Relaxed crystal structures

Y3Au4In2 (Amm2), relaxed in r2SCAN:
{"group": "Amm2", "cell": {"a": 3.809, "b": 13.351, "c": 7.901}, "sites": [["Y", "2a", 0, 0, 0], ["Y", "4d", 0, 0.187, 0.3697], ["Au", "2a", 0, 0, 0.5848], ["Au", "2b", 0.5, 0, 0.2972], ["Au", "4e", 0.5, 0.1738, 0.0696], ["In", "4e", 0.5, 0.1312, 0.7159]]}

Y2Au4InSn (R-3m), relaxed in r2SCAN:
{"group": "R-3m", "cell": {"a": 4.92, "c": 24.254}, "sites": [["In", "3a", 0, 0, 0], ["Sn", "3b", 0, 0, 0.5], ["Y", "6c", 0, 0, 0.2485], ["Au", "6c", 0, 0, 0.1221], ["Au", "6c", 0, 0, 0.3711]]}

Y2Au5In3 (R-3m), relaxed in r2SCAN:
{"group": "R-3m", "cell": {"a": 4.802, "c": 31.547}, "sites": [["In", "3a", 0, 0, 0], ["In", "6c", 0, 0, 0.2048], ["Y", "6c", 0, 0, 0.3995], ["Au", "6c", 0, 0, 0.1087], ["Au", "6c", 0, 0, 0.3044], ["Au", "3b", 0, 0, 0.5]]}

Y2Au5In (R-3m), relaxed in r2SCAN:
{"group": "R-3m", "cell": {"a": 4.876, "c": 23.914}, "sites": [["In", "3a", 0, 0, 0], ["Au", "3b", 0, 0, 0.5], ["Y", "6c", 0, 0, 0.246], ["Au", "6c", 0, 0, 0.1224], ["Au", "6c", 0, 0, 0.3725]]}

Y2AgAu4In (R-3m), relaxed in r2SCAN:
{"group": "R-3m", "cell": {"a": 4.881, "c": 23.967}, "sites": [["In", "3a", 0, 0, 0], ["Ag", "3b", 0, 0, 0.5], ["Y", "6c", 0, 0, 0.2487], ["Au", "6c", 0, 0, 0.1252], ["Au", "6c", 0, 0, 0.3751]]}

Y2PtAu4In (R3m), relaxed in r2SCAN:
{"group": "R3m", "cell": {"a": 4.788, "c": 24.423}, "sites": [["In", "3a", 0, 0, 0], ["Au", "3a", 0, 0, 0.4954], ["Y", "3a", 0, 0, 0.244], ["Y", "3a", 0, 0, 0.7485], ["Au", "3a", 0, 0, 0.1226], ["Au", "3a", 0, 0, 0.8714], ["Pt", "3a", 0, 0, 0.3616], ["Au", "3a", 0, 0, 0.6276]]}

Y2Au5In (P4/mmm), relaxed in r2SCAN:
{"group": "P4/mmm", "cell": {"a": 4.904, "c": 6.82}, "sites": [["In", "1a", 0, 0, 0], ["Au", "1d", 0.5, 0.5, 0.5], ["Y", "1c", 0.5, 0.5, 0], ["Y", "1b", 0, 0, 0.5], ["Au", "4i", 0, 0.5, 0.2515]]}

Y2Au4ZnIn (R-3m), relaxed in r2SCAN:
{"group": "R-3m", "cell": {"a": 4.884, "c": 23.569}, "sites": [["In", "3a", 0, 0, 0], ["Zn", "3b", 0, 0, 0.5], ["Y", "6c", 0, 0, 0.2501], ["Au", "6c", 0, 0, 0.1265], ["Au", "6c", 0, 0, 0.3807]]}
